Relaxed surfaces of AsMgCu (F-43m)

Miller indices refer to the conventional cell with roughly a = 5.8 Å. A slab's termination, or an adsorbate's site, needn't be the most stable one. Unless it was free, the lattice is the bulk crystal's, which may come from another functional.

A (331) slab (20 As, 20 Cu and 20 Mg atoms), relaxed in r2SCAN with the first 22 atoms held:
60
Lattice="8.3003 0 0 2.0751 9.0451 0 0 0 27.7849" pbc="T T F"
Cu 2.075 2.38 11.536
Cu 6.225 2.38 11.536
As 4.15 0.952 11.873
As 8.3 0.952 11.873
Mg 2.075 7.141 12.546
Mg 6.225 7.141 12.546
Cu 4.15 5.713 12.883
Cu 8.3 5.713 12.883
As 2.075 4.285 13.219
As 6.225 4.285 13.219
Mg 2.075 1.428 13.892
Mg 6.225 1.428 13.892
Cu 0 0 14.229
Cu 4.15 0 14.229
As 4.15 7.617 14.566
As 8.3 7.617 14.566
Mg 4.15 4.761 15.239
Mg 8.3 4.761 15.239
Cu 2.075 3.332 15.576
Cu 6.225 3.332 15.576
As 4.15 1.904 15.912
As 8.3 1.904 15.912
As 6.416 8.64 7.632
As 10.143 8.625 7.674
Cu 6.212 1.106 7.822
Cu 4.131 8.914 7.881
Mg 3.808 1.897 8.578
Mg 8.609 1.864 8.694
Mg 6.255 6.366 8.87
As 6.18 3.279 9.012
Cu 8.187 4.577 9.038
Mg 1.99 6.364 8.992
Cu 4.22 4.712 9.056
As 2.079 3.639 9.187
Cu 2.823 8.63 10.074
Cu 5.511 8.644 10.051
Mg 8.305 9.003 10.099
As 8.224 6.459 10.632
As 4.175 6.646 10.586
Mg 4.15 3.749 11.401
Mg 8.303 3.747 11.427
Cu 4.187 6.756 16.84
Cu 8.269 6.752 16.838
Mg 2.076 8.245 16.85
Mg 6.231 8.361 16.908
As 2.089 5.331 17.192
As 6.215 5.314 17.181
Mg 1.647 1.79 17.956
Mg 6.644 1.771 17.952
Cu 4.149 2.807 18.059
As 4.17 8.32 18.851
As 8.291 8.271 18.851
Mg 8.3 5.433 19.038
Mg 4.147 5.636 19.156
Cu 2.11 3.902 19.267
Cu 6.188 3.901 19.255
Cu 8.292 0.331 19.428
Mg 4.17 0.64 19.786
As 8.296 2.827 19.888
As 4.152 3.227 20.368

A (331) slab (10 As, 10 Cu and 10 Mg atoms), relaxed in r2SCAN with the first 12 atoms held:
30
Lattice="4.1502 0 0 2.0751 9.0451 0 0 0 27.1116" pbc="T T F"
Mg 4.15 3.808 11.199
Cu 2.075 2.38 11.536
As 4.15 0.952 11.873
Mg 2.075 7.141 12.546
Cu 4.15 5.713 12.883
As 2.075 4.285 13.219
Mg 2.075 1.428 13.892
Cu 0 0 14.229
As 4.15 7.617 14.566
Mg 4.15 4.761 15.239
Cu 2.075 3.332 15.576
As 4.15 1.904 15.912
Cu 2.075 0.518 7.226
Mg 4.15 2.401 7.748
As 2.075 8.788 7.703
Mg 2.075 6.169 8.238
Cu 4.15 4.758 8.829
As 2.075 3.387 9.2
Mg 2.075 0.48 9.831
Cu 2.075 8.04 10.16
As 4.15 6.657 10.461
Cu 4.15 6.773 16.845
Mg 2.075 8.359 16.88
As 2.075 5.347 17.167
Mg 2.075 1.817 17.928
As 4.15 8.324 18.851
Mg 4.15 5.588 19.136
Cu 2.075 3.964 19.183
Cu 4.15 0.533 19.254
As 4.15 2.92 19.776

A (100) slab (10 As, 10 Cu and 10 Mg atoms), relaxed in r2SCAN:
30
Lattice="5.8692 0 0 0 5.8692 0 0 0 28.993" pbc="T T F"
Cu 1.467 4.402 7.856
As 5.85 0.021 8.629
Mg 3.227 0.292 8.605
Mg 5.577 2.643 8.605
As 2.953 2.914 8.629
Cu 1.467 1.467 10.111
Cu 4.402 4.402 10.11
As 2.945 0.007 11.573
Mg 2.918 2.95 11.552
As 5.859 2.928 11.573
Mg 0.017 5.854 11.552
Cu 4.402 1.467 13.018
Cu 1.467 4.402 13.047
As 0.005 0 14.497
Mg 2.952 0 14.497
As 2.929 2.935 14.497
Mg 5.852 2.935 14.497
Cu 1.467 1.467 15.946
Cu 4.402 4.402 15.975
Mg 0.017 0.015 17.441
Mg 2.918 2.919 17.441
As 5.859 2.942 17.42
As 2.945 5.862 17.42
Cu 4.402 1.467 18.883
Cu 1.467 4.402 18.882
As 2.953 2.956 20.364
Mg 5.577 3.226 20.388
Mg 3.227 5.578 20.388
As 5.85 5.848 20.364
Cu 1.467 1.467 21.137

A (110) slab (16 As, 16 Cu and 16 Mg atoms), relaxed in r2SCAN with the first 18 atoms held:
48
Lattice="4.1502 0 0 0 11.7384 0 0 0 30.9206" pbc="T T F"
Mg 2.075 0 13.385
As 2.075 2.935 13.385
Cu 0 4.402 13.385
Mg 2.075 5.869 13.385
As 2.075 8.804 13.385
Cu 0 10.271 13.385
As 0 0 15.46
Cu 2.075 1.467 15.46
Mg 0 2.935 15.46
As 0 5.869 15.46
Cu 2.075 7.337 15.46
Mg 0 8.804 15.46
Mg 2.075 0 17.535
As 2.075 2.935 17.535
Cu 0 4.402 17.535
Mg 2.075 5.869 17.535
As 2.075 8.804 17.535
Cu 0 10.271 17.535
Cu 2.075 0.374 6.742
As 0 11.212 6.873
Mg 0 1.746 8.112
Cu 0 9.305 8.359
Mg 2.075 10.964 9.03
As 2.075 8.344 9.091
As 2.075 3.028 9.206
Mg 2.075 5.788 9.455
Cu 0 4.198 9.587
Cu 2.075 1.165 10.908
Mg 0 8.91 11.005
As 0 11.64 11.23
As 0 5.886 11.367
Cu 2.075 7.418 11.399
Mg 0 2.605 11.611
Mg 0 8.475 19.309
Cu 2.075 1.549 19.521
As 0 0.017 19.554
As 0 5.77 19.69
Mg 0 3.041 19.916
Cu 2.075 7.034 20.012
Cu 0 10.068 21.334
Mg 2.075 11.657 21.465
As 2.075 8.897 21.715
As 2.075 2.475 21.83
Mg 2.075 5.095 21.891
Cu 0 3.436 22.562
Mg 0 7.615 22.808
As 0 5.343 24.048
Cu 2.075 6.243 24.178

A (311) slab (18 As, 18 Cu and 18 Mg atoms), relaxed in r2SCAN with the first 24 atoms held:
54
Lattice="7.1883 0 0 2.3961 7.9469 0 0 0 30.2467" pbc="T T F"
As 1.198 1.806 12.026
As 2.396 5.78 12.026
Cu 5.99 2.529 12.469
Cu 7.188 6.502 12.469
Mg 3.594 3.251 12.911
Mg 4.792 7.224 12.911
As 4.792 0.722 13.796
As 5.99 4.696 13.796
Cu 2.396 1.445 14.239
Cu 3.594 5.418 14.239
Mg 7.188 2.167 14.681
Mg 8.386 6.141 14.681
As 2.396 3.612 15.566
As 3.594 7.586 15.566
Cu 5.99 0.361 16.008
Cu 7.188 4.335 16.008
Mg 3.594 1.084 16.451
Mg 4.792 5.057 16.451
As 5.99 2.529 17.335
As 7.188 6.502 17.335
Cu 3.594 3.251 17.778
Cu 4.792 7.224 17.778
Mg 0 0 18.22
Mg 1.198 3.973 18.22
Mg 4.116 3.136 7.679
Mg 3.617 6.021 7.897
As 1.57 3.966 8.204
Mg 7.613 6.32 8.197
As 7.157 0.244 8.48
Cu 6.728 2.682 8.607
Cu 4.799 0.897 9.008
Cu 5.538 4.871 9.111
Mg 2.205 1.572 9.509
Cu 3.011 4.393 10.162
As 6.062 6.967 10.259
As 4.9 2.905 10.388
Cu 3.65 7.141 10.438
Mg 7.527 4.222 10.953
Mg 6.202 0.31 11.17
As 2.389 1.433 19.002
As 3.572 5.433 19.012
Cu 7.233 2.164 19.655
Cu 8.421 6.122 19.669
Mg 4.619 2.873 20.24
Mg 5.919 6.928 20.253
As 7.005 4.376 20.666
As 6.172 0.332 20.884
Cu 1.853 3.801 21.466
Mg 1.578 1.215 21.729
Mg 2.993 6.174 21.725
Cu 4.238 0.891 22.173
Cu 5.253 4.846 22.199
As 3.652 3.164 22.739
As 5.165 7.113 22.865
